Relaxed structures from a DFT study of an O vacancy in amorphous Ga-Zn oxide (Ga:Zn = 5:1)

They can include metastable forms and reference structures, such as a clean host or a free molecule. Learned potentials proposed many of the starting structures, and made any amorphous part.

A periodic cell (Ga60O101Zn12, charge +2), relaxed in HSE06:
173
Lattice="12.7802 0 0 0 12.7802 0 0 0 12.7802" pbc="T T T"
O 9.932 12.392 0.129
Ga 9.128 10.7 0.193
O 0.342 9.926 0.339
O 3.462 1.582 0.438
O 0.688 2.453 0.374
Ga 0.675 8.099 0.441
O 5.785 12.375 0.367
O 11.031 4.542 0.494
Ga 1.183 11.505 0.517
Zn 8.271 7.407 0.575
Ga 4.987 8.338 0.564
Ga 3.997 12.682 0.738
Ga 11.734 2.83 0.83
O 4.558 6.558 0.788
O 6.41 4 0.868
O 9.497 9.039 0.879
O 8.297 1.476 1.131
O 2.797 4.731 1.079
Zn 2.342 2.856 1.412
O 12.168 7.275 1.505
O 2.16 7.795 1.485
Ga 5.826 5.514 1.653
O 8.203 11.579 1.785
Ga 7.425 2.89 1.945
Ga 9.543 0.221 2.007
O 11.033 1.507 2.022
Ga 10.604 8.166 2.002
Ga 6.618 12.688 1.986
Ga 11.559 5.529 2.144
Ga 3.161 6.186 2.139
O 9.848 6.443 2.146
O 1.024 12.42 2.09
O 7.214 6.569 2.243
O 5.049 9.048 2.266
O 12.322 3.832 2.447
O 3.832 12.15 2.47
O 10.822 11.675 2.637
O 6.25 1.639 2.708
Ga 12.198 0.109 2.783
O 8.572 3.92 3.003
O 4.746 5.672 3.125
Ga 1.925 8.486 3.197
Ga 4.437 10.539 3.23
O 2.05 2.274 3.34
Ga 8.57 5.774 3.287
Zn 2.395 0.232 3.476
Zn 7.861 10.576 3.464
O 6.216 11.628 3.488
Zn 6.176 7.963 3.565
O 8.985 0.967 3.728
Zn 10.011 2.653 3.654
O 10.7 8.796 3.718
O 2.695 10.029 3.703
O 2.454 6.79 3.792
Ga 0.195 2.873 3.867
O 7.875 8.782 3.877
O 11.715 5.989 4.051
Ga 10.964 10.609 4.147
O 0.489 8.829 4.239
O 12.449 1.163 4.251
Ga 5.507 1.931 4.375
O 4.51 3.442 4.416
Ga 12.056 7.64 4.833
O 12.405 11.426 4.794
Ga 2.764 3.216 4.859
Ga 5.011 5.38 4.935
O 4.546 0.483 4.972
O 11.172 3.415 5.01
O 1.077 4.024 5.024
O 8.772 6.533 4.983
O 4.999 10.132 5.046
Zn 1.341 10.477 5.141
O 9.431 10.595 5.145
O 5.352 7.302 5.238
Ga 9.121 8.467 5.214
Ga 8.348 0.833 5.442
O 1.855 12.525 5.374
O 6.59 4.741 5.541
Ga 5.636 11.818 5.514
O 6.917 2.009 5.583
Ga 12.303 4.988 5.574
Ga 2.246 6.588 5.6
Ga 12.768 0.186 5.862
O 3.408 5.185 6.035
O 0.481 6.581 6.032
O 7.402 12.094 6.067
O 10.819 8.09 6.176
Ga 4.679 8.731 6.193
O 2.936 2.211 6.393
Ga 7.896 5.738 6.375
Ga 3.26 0.323 6.473
O 9.837 1.108 6.459
O 2.915 8.12 6.487
O 12.737 1.879 6.819
Ga 11.003 2.734 6.771
O 8.176 9.074 6.844
Ga 8.597 10.863 6.786
Ga 6.895 3.278 6.955
O 8.591 4.213 7.102
O 0.99 10.131 7.119
O 4.57 11.953 7.12
O 11.693 4.49 7.31
O 11.775 12.262 7.36
Ga 1.543 2.195 7.636
Ga 3.746 4.582 7.807
O 7.119 6.623 7.803
Ga 1.755 8.658 7.85
O 5.498 9.467 7.772
O 2.079 0.454 8.038
O 5.484 4.018 7.982
Ga 11.258 8.016 7.968
Ga 10.291 0.347 8.197
Ga 6.986 8.412 8.171
Ga 12.431 10.807 8.207
O 7.545 2.222 8.396
O 2.201 3.731 8.444
O 9.105 11.585 8.424
O 10.421 2.302 8.527
O 0.242 7.761 8.518
O 10.982 9.69 8.678
O 4.204 6.079 8.783
Ga 5.023 11.203 8.766
O 10.375 6.684 8.87
Zn 8.787 3.664 8.981
Ga 11.498 5.237 8.985
Ga 5.998 5.645 9.123
O 2.54 8.289 9.458
O 8.225 8.748 9.633
O 3.337 11.002 9.602
Ga 2.001 12.26 9.584
O 5.801 12.652 9.606
Ga 6.726 1.415 9.752
Ga 9.47 10.279 9.826
O 0.541 11.109 9.798
O 0.329 5.406 9.899
O 5.88 7.659 9.931
O 10.997 0.406 9.98
O 7.515 4.984 9.967
Zn 8.75 6.694 10.001
Ga 1.444 3.981 10.135
Ga 11.227 2.317 10.214
O 0.299 2.484 10.246
O 10.484 4.215 10.221
Ga 1.152 7.103 10.155
Ga 4.005 7.381 10.226
O 5.583 10.386 10.638
O 2.47 0.785 10.785
O 8.014 0.722 10.94
O 5.779 2.476 10.939
Ga 6.818 9.031 10.987
O 2.655 6.357 11.11
Zn 12.539 9.803 11.119
O 10.728 10.549 11.213
O 2.729 3.597 11.321
O 5.213 5.187 11.343
Ga 3.791 10.352 11.261
Zn 3.964 2.046 11.358
O 8.123 10.548 11.412
Zn 6.697 12.02 11.369
O 0.216 7.948 11.46
Ga 6.624 4.03 11.567
Ga 11.198 12.349 11.573
Ga 1.057 1.455 11.705
O 9.075 6.425 11.886
O 3.912 8.658 11.874
O 10.755 2.057 12.033
O 8.411 3.491 11.977
Ga 9.791 4.759 11.956
Ga 3.532 5.096 12.138
Ga 8.907 1.668 12.176
O 0.159 12.618 12.153
O 2.958 11.368 12.612
O 6.715 8.389 12.691

A periodic cell (Ga60O101Zn12, charge +2), relaxed in r2SCAN:
173
Lattice="12.7802 0 0 0 12.7802 0 0 0 12.7802" pbc="T T T"
O 9.933 12.429 0.126
Ga 9.171 10.685 0.218
O 0.279 9.959 0.346
O 0.734 2.484 0.383
O 3.475 1.608 0.477
Ga 0.527 8.115 0.472
Ga 5.007 8.472 0.521
O 5.785 12.458 0.494
O 11.005 4.508 0.561
Zn 8.217 7.316 0.633
Ga 1.181 11.5 0.563
Ga 3.993 12.705 0.849
Ga 11.782 2.821 0.888
O 6.708 3.968 0.873
O 2.527 4.823 0.948
O 9.425 9.004 0.897
O 8.34 1.464 1.176
O 4.496 6.9 1.214
Zn 2.382 2.921 1.428
Ga 5.702 5.454 1.352
O 12.031 7.285 1.53
O 2.042 7.844 1.458
O 8.245 11.563 1.813
Ga 9.611 0.194 2.011
Ga 6.746 12.759 2.028
O 11.103 1.475 2.065
Ga 7.548 2.898 2.063
Ga 3.081 6.12 2.12
Ga 10.459 8.146 2.099
O 5.324 9.375 2.107
Ga 11.436 5.53 2.2
O 7.098 6.474 2.168
O 1.064 12.388 2.166
O 9.712 6.426 2.255
O 12.318 3.843 2.502
O 10.849 11.638 2.631
O 3.752 12.122 2.573
O 6.303 1.683 2.77
O 4.53 5.012 2.797
Ga 12.238 0.053 2.892
O 8.75 3.886 3.035
Zn 6.284 7.98 3.246
Ga 1.866 8.412 3.167
Ga 4.657 10.656 3.242
O 2.171 2.377 3.393
Ga 8.363 5.717 3.43
Zn 2.392 0.334 3.546
Zn 7.882 10.593 3.559
O 6.293 11.745 3.561
O 9.069 0.926 3.735
Zn 10.123 2.627 3.659
O 2.333 6.673 3.738
O 7.923 8.747 3.835
O 10.698 8.842 3.782
Ga 0.293 2.933 3.898
O 3.041 9.623 3.938
O 11.743 6.04 4.054
O 0.516 8.906 4.24
Ga 10.825 10.68 4.232
O 12.592 1.204 4.284
Ga 5.606 1.873 4.452
Ga 5.1 5.293 4.539
O 5.062 7.226 4.605
O 4.695 3.392 4.766
O 6.916 5.145 4.792
Ga 12.041 7.708 4.846
O 12.339 11.495 4.78
O 4.575 0.472 5.048
Ga 2.862 3.302 4.963
O 11.2 3.414 5.065
O 1.113 4.12 5.077
O 9.023 6.581 5.059
O 5.207 10.102 5.095
Ga 9.144 8.498 5.245
Ga 4.104 8.643 5.23
Zn 1.25 10.483 5.186
O 9.266 10.692 5.178
Ga 8.461 0.733 5.434
O 1.869 12.434 5.394
Ga 2.114 6.348 5.532
O 7.091 2.039 5.579
Ga 12.215 5.012 5.586
Ga 5.633 11.812 5.678
Ga 12.775 0.201 5.913
O 3.425 5.123 5.984
O 0.405 6.602 6.071
O 10.911 8.269 6.218
O 7.365 12.202 6.19
Ga 7.89 5.794 6.252
O 2.889 2.165 6.414
O 2.837 7.931 6.369
Ga 3.245 0.296 6.52
O 9.912 1.091 6.482
Ga 11.035 2.721 6.823
O 12.746 1.878 6.869
O 8.31 8.966 6.897
Ga 7.024 3.077 7.072
O 0.988 10.076 7.12
Ga 8.22 10.806 7.058
O 8.43 4.305 7.181
O 4.534 11.945 7.217
O 11.674 4.498 7.345
O 11.828 12.241 7.407
O 6.924 6.734 7.546
Ga 1.541 2.175 7.703
O 5.576 4.072 7.668
Ga 3.775 4.558 7.748
Ga 1.707 8.523 7.735
Ga 11.228 8.052 8.003
O 2.053 0.42 8.067
O 6.515 10.312 8.122
Ga 10.31 0.302 8.225
Ga 7.019 8.499 8.219
Ga 12.477 10.784 8.257
O 2.225 3.748 8.419
O 0.212 7.71 8.532
O 9.133 11.585 8.511
O 7.628 2.206 8.564
O 10.407 2.3 8.562
Ga 6.125 5.596 8.791
O 11.052 9.689 8.826
O 4.315 5.881 8.949
O 10.348 6.691 8.883
Ga 5.189 11.399 8.909
Ga 11.529 5.286 9.002
Zn 8.82 3.727 9.116
O 2.56 8.207 9.323
O 3.432 10.975 9.61
Ga 2.075 12.217 9.61
O 5.823 7.948 9.735
O 8.317 8.686 9.723
O 5.515 0.16 9.849
O 0.601 11.091 9.841
Ga 6.708 1.503 9.926
O 0.355 5.405 9.934
Ga 9.497 10.287 9.899
O 11.027 0.397 10.011
O 7.409 5.116 9.999
Ga 1.464 3.975 10.113
Zn 8.818 6.78 10.13
Ga 11.258 2.312 10.226
O 0.343 2.461 10.222
O 10.534 4.239 10.229
Ga 1.173 7.115 10.157
Ga 4.038 7.438 10.164
O 2.506 0.756 10.82
O 5.72 2.716 10.906
O 5.625 10.554 10.884
O 7.956 0.703 11.049
Ga 6.847 9.125 10.98
O 2.711 6.377 11.063
Zn 12.547 9.799 11.113
O 2.802 3.561 11.235
Ga 3.81 10.414 11.318
O 10.746 10.546 11.314
Zn 4.012 1.959 11.361
O 8.155 10.575 11.435
O 0.207 7.945 11.455
Zn 6.699 12.07 11.557
Ga 11.243 12.345 11.611
Ga 1.094 1.455 11.727
O 8.473 3.42 11.734
Ga 6.669 4.107 11.676
O 3.909 8.671 11.808
Ga 9.825 4.705 11.979
O 9.077 6.352 11.96
O 10.81 2.067 12.061
Ga 3.416 5.064 12.114
O 5.255 5.287 12.138
Ga 8.967 1.633 12.217
O 0.189 12.639 12.203
O 6.701 8.263 12.58
O 2.973 11.38 12.7

A periodic cell (Ga60O101Zn12, charge +2), relaxed in HSE06:
173
Lattice="12.7802 0 0 0 12.7802 0 0 0 12.7802" pbc="T T T"
O 9.943 12.405 0.146
Ga 9.156 10.686 0.237
O 0.297 9.951 0.333
O 0.726 2.469 0.381
O 3.488 1.604 0.485
Ga 0.521 8.109 0.466
Ga 5.009 8.467 0.517
O 5.783 12.459 0.51
O 11.009 4.51 0.558
Zn 8.219 7.326 0.622
Ga 1.177 11.499 0.553
Ga 11.78 2.824 0.888
O 6.694 3.961 0.882
O 2.54 4.823 0.943
O 9.425 9.011 0.912
Ga 3.992 12.702 0.856
O 8.359 1.479 1.181
O 4.489 6.894 1.193
Zn 2.379 2.918 1.414
Ga 5.7 5.455 1.352
O 12.021 7.284 1.521
O 2.021 7.827 1.466
O 8.241 11.577 1.827
Ga 9.606 0.201 2.018
Ga 6.732 12.746 2.048
O 11.104 1.477 2.063
Ga 7.543 2.896 2.064
Ga 3.08 6.123 2.111
Ga 10.457 8.14 2.104
O 5.306 9.364 2.108
Ga 11.436 5.531 2.199
O 7.098 6.474 2.161
O 1.047 12.38 2.154
O 9.715 6.423 2.261
O 12.309 3.84 2.503
O 3.742 12.108 2.573
O 10.842 11.653 2.656
O 6.322 1.671 2.788
O 4.531 5.031 2.795
Ga 12.229 0.064 2.876
O 8.732 3.89 3.042
Zn 6.284 7.98 3.248
Ga 1.858 8.395 3.172
Ga 4.643 10.643 3.242
O 2.163 2.373 3.384
Ga 8.358 5.721 3.429
Zn 2.372 0.322 3.538
Zn 7.888 10.598 3.576
O 6.279 11.725 3.563
O 9.069 0.933 3.748
Zn 10.112 2.638 3.662
O 2.341 6.664 3.737
O 7.914 8.751 3.845
O 10.703 8.84 3.78
Ga 0.29 2.924 3.892
O 3.031 9.605 3.933
O 11.738 6.029 4.055
O 0.512 8.883 4.243
Ga 10.833 10.673 4.237
O 12.604 1.191 4.276
Ga 5.609 1.879 4.461
Ga 5.093 5.298 4.535
O 5.058 7.227 4.61
O 4.684 3.395 4.739
O 6.903 5.154 4.793
Ga 12.032 7.693 4.848
O 12.34 11.481 4.8
Ga 2.859 3.292 4.948
O 4.588 0.474 5.049
O 11.211 3.398 5.068
O 1.115 4.106 5.067
O 9.001 6.588 5.056
O 5.173 10.109 5.098
Ga 9.138 8.505 5.249
Ga 4.094 8.637 5.224
Zn 1.239 10.466 5.192
O 9.278 10.668 5.181
Ga 8.461 0.743 5.445
O 1.872 12.426 5.396
Ga 2.116 6.344 5.527
O 7.081 2.034 5.602
Ga 12.222 4.999 5.58
Ga 5.636 11.81 5.67
Ga 0.003 0.191 5.907
O 3.421 5.119 5.985
O 0.408 6.583 6.059
Ga 7.873 5.804 6.247
O 10.905 8.247 6.217
O 7.376 12.185 6.167
O 2.898 2.156 6.393
O 2.831 7.926 6.365
Ga 3.254 0.289 6.511
O 9.909 1.091 6.494
Ga 11.057 2.71 6.826
O 12.763 1.869 6.863
O 8.3 8.971 6.899
Ga 7.019 3.083 7.084
O 0.988 10.066 7.125
Ga 8.216 10.806 7.068
O 8.406 4.322 7.184
O 4.549 11.954 7.213
O 11.676 4.493 7.34
O 11.842 12.249 7.417
O 6.919 6.743 7.551
Ga 1.563 2.169 7.68
O 5.569 4.073 7.672
Ga 3.774 4.57 7.749
Ga 1.71 8.517 7.733
Ga 11.241 8.047 7.998
O 2.078 0.427 8.065
O 6.518 10.318 8.127
Ga 10.321 0.299 8.227
Ga 7.017 8.505 8.225
Ga 12.483 10.785 8.256
O 2.239 3.73 8.418
O 0.222 7.697 8.523
O 9.146 11.578 8.509
O 7.624 2.226 8.579
O 10.422 2.297 8.559
Ga 6.128 5.592 8.784
O 11.062 9.684 8.812
O 4.323 5.892 8.941
O 10.368 6.689 8.884
Ga 5.195 11.41 8.904
Ga 11.538 5.28 8.996
Zn 8.819 3.745 9.109
O 2.56 8.208 9.317
O 3.447 10.993 9.618
Ga 2.083 12.224 9.606
O 5.82 7.972 9.735
O 8.317 8.697 9.727
O 5.543 0.158 9.842
O 0.616 11.094 9.83
Ga 6.712 1.512 9.936
O 0.369 5.397 9.918
Ga 9.505 10.283 9.896
O 11.011 0.403 10.021
O 7.403 5.123 9.999
Ga 1.463 3.96 10.104
Zn 8.834 6.792 10.129
Ga 11.249 2.312 10.229
O 0.329 2.466 10.237
O 10.533 4.242 10.224
Ga 1.181 7.109 10.153
Ga 4.042 7.454 10.154
O 2.488 0.766 10.819
O 5.721 2.715 10.913
O 5.632 10.566 10.896
Ga 6.846 9.14 10.981
O 7.954 0.725 11.068
O 2.726 6.391 11.055
Zn 12.556 9.799 11.108
O 2.801 3.581 11.231
Ga 3.821 10.427 11.32
O 10.755 10.546 11.292
Zn 3.997 1.978 11.373
O 0.219 7.941 11.449
O 8.163 10.578 11.445
Zn 6.705 12.08 11.565
Ga 11.227 12.338 11.612
Ga 1.068 1.444 11.72
Ga 6.662 4.107 11.681
O 8.469 3.446 11.75
O 3.921 8.687 11.805
Ga 9.834 4.715 11.977
O 9.094 6.36 11.956
O 10.797 2.076 12.061
Ga 3.417 5.079 12.109
O 5.256 5.277 12.146
Ga 8.959 1.666 12.225
O 0.175 12.63 12.196
O 6.701 8.273 12.575
O 2.97 11.392 12.693

A periodic cell (Ga60O101Zn12, charge +2), relaxed in r2SCAN:
173
Lattice="12.7802 0 0 0 12.7802 0 0 0 12.7802" pbc="T T T"
O 2.99 11.252 0.023
O 10.034 12.614 0.049
Ga 9.291 10.835 0.15
O 0.749 2.736 0.216
Zn 8.771 7.504 0.264
O 0.164 10.053 0.305
O 5.746 12.661 0.408
O 3.004 1.315 0.538
Ga 0.634 8.276 0.478
O 6.998 4.459 0.64
O 10.952 4.582 0.557
Ga 1.196 11.505 0.591
Ga 6.141 6.21 0.655
Ga 11.825 2.928 0.809
O 9.696 9.162 0.81
Ga 3.98 12.609 0.884
O 2.874 4.617 1.043
Ga 3.932 8.449 0.952
O 8.311 1.634 1.11
Zn 2.279 2.858 1.506
O 4.493 6.752 1.452
O 12.202 7.387 1.589
O 2.138 8.395 1.56
Ga 6.908 0.312 1.746
O 8.312 11.693 1.651
Ga 7.49 3.219 1.88
Ga 9.71 0.312 1.958
O 11.211 1.574 1.969
O 9.758 6.661 2.038
Ga 11.492 5.621 2.122
Ga 10.65 8.345 2.099
O 4.987 9.391 2.16
O 1.125 12.36 2.22
O 12.441 3.984 2.441
Ga 3.397 5.641 2.429
O 6.944 6.535 2.384
O 6.17 2.064 2.515
O 10.958 11.737 2.536
O 3.841 12.187 2.682
Ga 12.303 0.195 2.799
O 8.681 4.089 3.005
Ga 8.462 5.938 3.191
Zn 6.23 8.152 3.196
O 2.119 2.403 3.438
Ga 1.878 8.348 3.367
Ga 4.31 10.583 3.382
Zn 7.874 10.895 3.487
O 6.626 12.419 3.498
Zn 2.393 0.379 3.587
O 9.155 1.047 3.617
O 2.275 6.558 3.623
Zn 9.938 2.779 3.701
O 4.139 4.47 3.678
O 10.56 9.011 3.805
Ga 0.206 3.018 3.918
O 7.788 9.063 3.873
O 11.502 6.114 4.031
Ga 6.045 1.322 4.188
O 0.376 8.888 4.177
O 2.879 9.672 4.219
Ga 10.845 10.856 4.178
O 12.601 1.248 4.266
O 4.994 7.378 4.578
Ga 2.891 3.491 4.794
O 12.39 11.516 4.842
Ga 5.037 5.583 4.932
O 8.699 6.643 4.932
Ga 11.881 7.782 4.852
O 9.261 11.315 4.948
O 11.238 3.426 4.951
O 1.108 4.308 5.026
O 5.178 10.275 5.036
O 4.645 0.552 5.099
Ga 8.925 8.539 5.244
Zn 1.242 10.482 5.201
Ga 8.686 0.391 5.3
O 7.297 1.9 5.395
O 6.565 4.79 5.362
Ga 1.971 6.202 5.449
Ga 12.081 5.085 5.534
O 1.921 12.62 5.453
Ga 4.245 8.667 5.693
Ga 0.051 0.266 5.915
Ga 5.541 11.866 5.884
O 3.462 5.157 6.022
O 0.262 6.663 6.026
O 2.59 7.838 6.2
O 10.668 8.283 6.185
O 3.321 2.532 6.323
Ga 7.914 5.659 6.275
O 7.29 12.224 6.302
O 9.989 1.066 6.423
Ga 3.255 0.624 6.544
Ga 11.028 2.699 6.749
O 0.035 1.972 6.826
O 8.092 9.161 6.832
Ga 7.118 2.932 6.886
O 8.57 4.137 7.081
O 0.898 10.007 7.092
O 11.561 4.499 7.222
O 4.424 12.115 7.335
O 4.944 8.444 7.383
Ga 7.993 10.936 7.379
O 11.908 12.3 7.448
Ga 3.805 4.087 7.572
Ga 1.441 8.324 7.574
O 5.638 3.716 7.746
O 7.151 6.614 7.679
Ga 11.045 8.086 7.989
O 2.077 0.539 8.091
Ga 6.757 8.511 8.111
Ga 10.358 0.329 8.226
Ga 1.18 2.152 8.245
Ga 12.419 10.751 8.231
O 7.711 2.041 8.445
O 6.503 10.466 8.421
O 10.482 2.265 8.516
O 2.289 3.632 8.501
O 0.003 7.748 8.563
O 9.14 11.673 8.623
Ga 6.153 5.333 8.664
O 4.353 5.68 8.674
O 10.203 6.624 8.67
O 10.942 9.723 8.816
Ga 11.476 5.314 8.873
Ga 4.214 7.52 8.876
Zn 8.882 3.585 9.031
Ga 5.07 11.465 8.979
O 2.466 7.936 9.114
Ga 2.062 12.131 9.547
O 0.297 5.393 9.709
O 5.818 7.888 9.73
O 8.25 8.699 9.723
O 3.427 10.869 9.684
O 0.568 11.07 9.808
Ga 6.848 1.435 9.889
O 7.442 5.008 9.913
Zn 8.664 6.737 9.88
O 5.483 0.184 9.972
O 11.143 0.452 10.005
O 0.457 2.537 9.967
Ga 9.411 10.277 9.968
O 10.589 4.205 10.112
Ga 11.391 2.357 10.181
Ga 1.639 4.157 10.204
Ga 1.18 6.995 10.166
O 2.597 0.63 10.73
Zn 4.169 1.752 10.853
O 5.845 2.671 10.851
O 2.331 5.758 11.034
O 7.99 0.595 11.064
Ga 6.76 8.9 11.077
Zn 12.494 9.766 11.071
O 5.593 10.37 11.177
O 2.917 3.252 11.292
O 10.754 10.652 11.31
Ga 3.775 10.213 11.399
Ga 6.747 4.128 11.529
O 0.362 7.984 11.47
O 8.143 10.493 11.514
O 8.543 3.351 11.58
Zn 6.685 11.953 11.574
Ga 11.429 12.419 11.587
O 9.329 6.356 11.653
Ga 9.893 4.653 11.834
O 5.277 5.363 11.892
Ga 1.576 1.465 11.993
O 10.881 2.201 11.999
O 3.561 8.539 11.985
Ga 9.067 1.6 12.136
Ga 3.531 4.858 12.093
O 0.339 12.748 12.258
O 6.894 7.763 12.58

A periodic cell (Ga60O101Zn12, charge +2), relaxed in r2SCAN:
173
Lattice="12.7802 0 0 0 12.7802 0 0 0 12.7802" pbc="T T T"
O 10.004 12.475 0.089
O 0.729 2.689 0.199
Ga 9.31 10.699 0.162
O 0.253 9.898 0.385
Ga 0.566 8.062 0.463
Ga 5.07 8.494 0.5
O 5.763 12.6 0.499
O 3.039 1.419 0.565
O 10.96 4.473 0.576
Zn 8.27 7.338 0.602
Ga 1.202 11.389 0.644
Ga 11.803 2.82 0.836
O 6.801 4.005 0.826
O 2.604 4.841 0.907
O 9.498 9.025 0.876
Ga 3.968 12.67 0.862
O 8.418 1.52 1.12
O 4.572 6.933 1.215
Ga 5.765 5.471 1.323
O 2.093 7.841 1.439
Zn 2.276 3.038 1.516
O 12.07 7.248 1.521
O 8.253 11.616 1.755
Ga 6.755 0.011 2.042
Ga 9.638 0.222 1.97
O 11.157 1.484 2.031
Ga 7.612 2.925 2.028
Ga 3.149 6.14 2.088
O 7.148 6.5 2.142
Ga 10.512 8.147 2.085
O 5.386 9.421 2.074
Ga 11.456 5.514 2.199
O 9.747 6.44 2.243
O 1.091 12.321 2.217
O 12.4 3.858 2.464
O 10.852 11.645 2.595
O 3.783 12.121 2.592
O 6.342 1.73 2.745
O 4.594 5.014 2.763
Ga 12.258 0.031 2.906
O 8.784 3.91 3.038
Zn 6.312 7.993 3.219
Ga 1.897 8.399 3.156
Ga 4.685 10.65 3.245
O 2.168 2.398 3.422
Ga 8.393 5.744 3.419
Zn 7.91 10.619 3.505
Zn 2.421 0.357 3.55
Zn 10.147 2.632 3.636
O 6.317 11.771 3.558
O 9.085 0.944 3.694
O 2.366 6.658 3.708
O 7.945 8.777 3.804
O 10.729 8.857 3.766
Ga 0.275 2.963 3.933
O 3.084 9.605 3.904
O 11.75 6.055 4.055
O 0.548 8.912 4.221
Ga 10.83 10.697 4.206
O 12.603 1.216 4.263
Ga 5.623 1.91 4.431
Ga 5.113 5.299 4.525
O 5.092 7.241 4.575
O 12.349 11.516 4.739
O 4.68 3.403 4.766
O 6.935 5.162 4.784
Ga 12.05 7.733 4.839
O 4.575 0.524 5.039
Ga 2.85 3.294 5.032
O 11.24 3.431 5.026
O 9.034 6.623 5.045
O 1.133 4.183 5.07
O 5.219 10.129 5.097
O 9.273 10.717 5.146
Ga 9.145 8.546 5.235
Ga 4.131 8.648 5.218
Zn 1.253 10.493 5.175
Ga 8.481 0.744 5.399
O 1.883 12.428 5.38
O 7.124 2.067 5.539
Ga 2.124 6.338 5.501
Ga 12.23 5.048 5.59
Ga 5.622 11.857 5.663
Ga 0.031 0.22 5.895
O 3.472 5.158 5.968
O 0.424 6.641 6.061
Ga 7.918 5.817 6.237
O 10.92 8.3 6.216
O 7.365 12.239 6.175
O 2.854 7.932 6.342
O 9.935 1.1 6.438
Ga 3.213 0.344 6.538
O 2.8 2.173 6.477
O 12.757 1.891 6.809
Ga 11.063 2.722 6.793
O 8.286 9.027 6.876
Ga 7.08 3.085 7.044
O 1 10.069 7.111
Ga 8.2 10.861 7.074
O 8.466 4.33 7.173
O 4.519 11.976 7.197
O 11.681 4.512 7.323
O 11.851 12.227 7.368
O 6.984 6.769 7.55
O 5.633 4.082 7.642
Ga 3.836 4.607 7.731
Ga 1.729 8.511 7.714
Ga 1.429 2.189 7.888
Ga 11.261 8.057 7.997
O 2.001 0.393 8.061
Ga 10.358 0.312 8.189
Ga 7.035 8.548 8.222
O 6.543 10.397 8.165
Ga 12.496 10.788 8.249
O 2.343 3.802 8.41
O 7.695 2.195 8.522
O 10.428 2.28 8.538
O 0.242 7.706 8.53
O 9.169 11.62 8.504
Ga 6.213 5.574 8.751
O 11.081 9.69 8.842
O 4.421 5.922 8.932
O 10.403 6.689 8.881
Ga 5.18 11.489 8.9
Ga 11.605 5.289 8.996
Zn 8.903 3.708 9.104
O 2.6 8.194 9.299
O 3.452 10.992 9.605
Ga 2.045 12.193 9.591
O 5.375 0.365 9.726
O 0.438 2.533 9.67
O 5.846 8.07 9.718
O 8.361 8.729 9.711
Ga 6.785 1.501 9.89
Ga 9.544 10.324 9.889
O 0.605 11.059 9.855
O 11.173 0.373 9.957
O 7.478 5.138 9.984
O 0.419 5.408 9.954
Ga 11.432 2.29 10.13
Ga 1.541 3.969 10.093
Zn 8.867 6.817 10.109
Ga 1.236 7.104 10.147
Ga 4.095 7.446 10.138
O 10.625 4.226 10.207
O 2.53 0.768 10.738
Zn 4.097 1.885 10.755
O 5.799 2.751 10.839
O 5.669 10.689 10.902
O 7.976 0.679 11.033
O 2.787 6.354 11.041
Ga 6.878 9.2 10.958
Zn 12.546 9.769 11.122
O 2.904 3.486 11.189
Ga 3.85 10.427 11.301
O 10.79 10.605 11.33
O 0.265 7.934 11.444
O 8.208 10.607 11.432
O 8.537 3.402 11.643
Ga 6.737 4.131 11.637
Ga 11.376 12.43 11.613
Zn 6.794 12.079 11.687
O 3.983 8.686 11.776
Ga 9.874 4.706 11.925
O 9.127 6.356 11.934
O 10.912 2.031 11.964
Ga 3.494 5.008 12.06
O 5.317 5.301 12.116
Ga 1.544 1.3 12.171
Ga 9.052 1.634 12.154
O 0.32 12.628 12.301
O 6.76 8.306 12.547
O 2.986 11.331 12.709
